Relaxed crystal structures

CuPdO2 (P42/mmc), relaxed in r2SCAN+U:
{"group": "P4_2/mmc", "cell": {"a": 5.941, "c": 5.285}, "sites": [["Cu", "4j", 0.2432, 0, 0], ["Pd", "4m", 0.2469, 0.5, 0], ["O", "2e", 0, 0, 0.25], ["O", "2f", 0.5, 0.5, 0.25], ["O", "4i", 0, 0.5, 0.2609]]}
